Relaxed point defects in In2SiS3 (P-1)

Each is one defect in a periodic cell, named by the atoms that it adds and removes. Nearby atoms may have rearranged, and its site needn't be the most stable one. Unless it was free, the lattice is the bulk crystal's, which may come from another functional.

One interstitial Fe atom (FeIn16S24Si8, charge -1, atomic moments summing to 1.3 μB), loosely relaxed in r2SCAN+rVV10:
49
Lattice="5.9242 -3.4239 7.2827 6.6166 3.4489 -7.5927 3.2582 9.5187 7.2866" pbc="T T T"
In 6.497 3.054 -5.055
S 8.244 6.513 -3.903
Si 8.442 4.771 -2.637
S 6.503 4.115 -2.126
In 8.988 8.449 -1.051
S 9.657 5.116 -0.97
In 4.128 2.059 -0.932
In 11.077 1.91 -0.808
S 1.639 1.04 0.207
S 8.119 1.52 0.367
S 6.512 7.968 0.437
In 7.316 4.443 0.535
Fe 13.034 2.193 1.45
S 9.634 8.716 1.745
S 4.532 2.324 1.817
In 6.01 -0.223 2.122
Si 2.582 1.574 2.133
In 10.829 6.117 2.083
Si 9.071 1.805 2.185
S 10.968 2.738 2.175
Si 7.662 8.186 2.154
In 4.549 6.06 2.395
S 9.022 0.004 3.405
S 13.178 9.603 3.412
S 7.544 6.45 3.451
S 2.75 -0.084 3.562
S 8.045 3.12 3.589
S 6.855 9.628 3.576
In 9.871 10.092 4.432
In 4.878 3.386 4.612
Si 13.022 7.837 4.67
Si 8.045 1.337 4.813
Si 6.689 7.875 4.857
In 11.206 3.373 4.974
S 11.019 7.349 5.029
S 6.05 0.776 5.085
S 4.665 7.422 5.143
In 8.571 5.106 6.349
S 14.139 7.976 6.42
S 9.119 1.496 6.601
S 7.774 8.023 6.624
S 6.097 4.555 7.825
In 11.686 7.562 7.753
In 6.581 1.151 7.894
In 5.226 7.454 7.918
S 9.281 5.221 9.066
Si 7.298 4.739 9.529
S 7.216 2.977 10.794
In 9.651 6.701 11.666

One interstitial Fe atom (FeIn16S24Si8, charge +1, atomic moments summing to 2.9 μB), relaxed in r2SCAN+rVV10:
49
Lattice="5.9242 -3.4239 7.2827 6.6166 3.4489 -7.5927 3.2582 9.5187 7.2866" pbc="T T T"
In 6.318 3.095 -5.208
S 8.507 6.524 -3.966
Si 8.385 4.796 -2.623
S 6.411 4.364 -2.165
In 8.931 8.484 -1.076
In 10.391 2.053 -1.044
S 9.657 4.995 -0.966
In 4.273 1.95 -0.837
S 1.684 1.443 0.456
S 7.98 1.568 0.474
In 7.145 4.496 0.513
S 6.446 7.99 0.458
S 11.122 2.413 1.699
S 9.606 8.701 1.728
S 4.786 2.151 1.921
In 10.593 6.16 1.925
Si 2.78 1.64 2.217
Si 9.143 1.816 2.189
Si 7.612 8.172 2.175
In 6.045 -0.452 2.408
In 4.609 5.932 2.397
Fe 12.439 4.241 2.62
S 13.628 6.295 3.227
S 13.042 9.496 3.349
S 9.088 0.02 3.417
S 7.564 6.406 3.434
S 2.591 -0.081 3.529
S 8.294 3.173 3.657
S 6.869 9.578 3.651
In 9.944 10.075 4.446
Si 12.879 7.781 4.673
In 4.935 3.405 4.77
Si 8.216 1.37 4.862
In 11.03 3.859 4.909
Si 6.731 7.79 4.889
S 10.886 7.409 5.15
S 6.219 0.821 5.233
S 4.727 7.275 5.215
S 14.13 7.955 6.337
In 8.655 5.125 6.534
S 9.305 1.529 6.642
S 7.828 7.902 6.666
In 6.902 0.951 7.811
S 6.132 4.442 7.755
In 11.701 7.597 7.843
In 5.304 7.465 7.936
S 9.232 5.107 9.203
Si 7.225 4.608 9.523
In 9.432 6.439 11.97

One interstitial Fe atom (FeIn16S24Si8, charge +3, atomic moments summing to 2.9 μB), loosely relaxed in r2SCAN+rVV10:
49
Lattice="5.9242 -3.4239 7.2827 6.6166 3.4489 -7.5927 3.2582 9.5187 7.2866" pbc="T T T"
In 6.255 2.892 -5.465
S 8.36 6.662 -3.97
S 8.793 3.465 -3.918
Si 8.085 5.014 -2.542
S 6.076 4.865 -2.011
In 9.002 8.482 -1.173
In 10.138 2.076 -1.092
S 9.457 5.099 -0.938
In 4.345 1.98 -0.721
S 6.611 7.946 0.411
S 1.546 1.475 0.5
S 7.846 1.497 0.579
In 6.941 4.644 0.622
S 9.824 8.523 1.635
S 11.04 2.22 1.689
In 10.722 6.142 1.816
S 4.631 2.022 2.067
Si 7.782 8.083 2.119
In 6.087 -0.6 2.332
Si 2.604 1.642 2.309
Si 9.045 1.699 2.265
Fe 12.225 4.059 2.523
In 4.568 5.905 2.582
S 7.716 6.322 3.388
S 9.031 -0.073 3.524
S 7.109 9.519 3.596
S 8.29 3.079 3.768
In 10.035 10.092 4.494
Si 13.007 7.864 4.557
In 4.879 3.338 4.787
In 10.822 4.109 4.823
Si 6.92 7.741 4.831
Si 8.145 1.268 4.961
S 11.034 7.434 5.067
S 4.905 7.316 5.198
S 6.113 0.756 5.279
S 14.275 8.035 6.212
S 8.049 7.815 6.613
In 8.86 5.237 6.668
S 9.099 1.405 6.837
S 6.399 4.575 7.593
In 6.769 0.724 7.749
In 11.889 7.616 7.785
In 5.468 7.446 7.893
S 9.412 5.165 9.191
Si 7.374 4.718 9.453
S 7.122 2.945 10.686
S 6.518 6.147 10.84
In 9.512 6.491 12.108
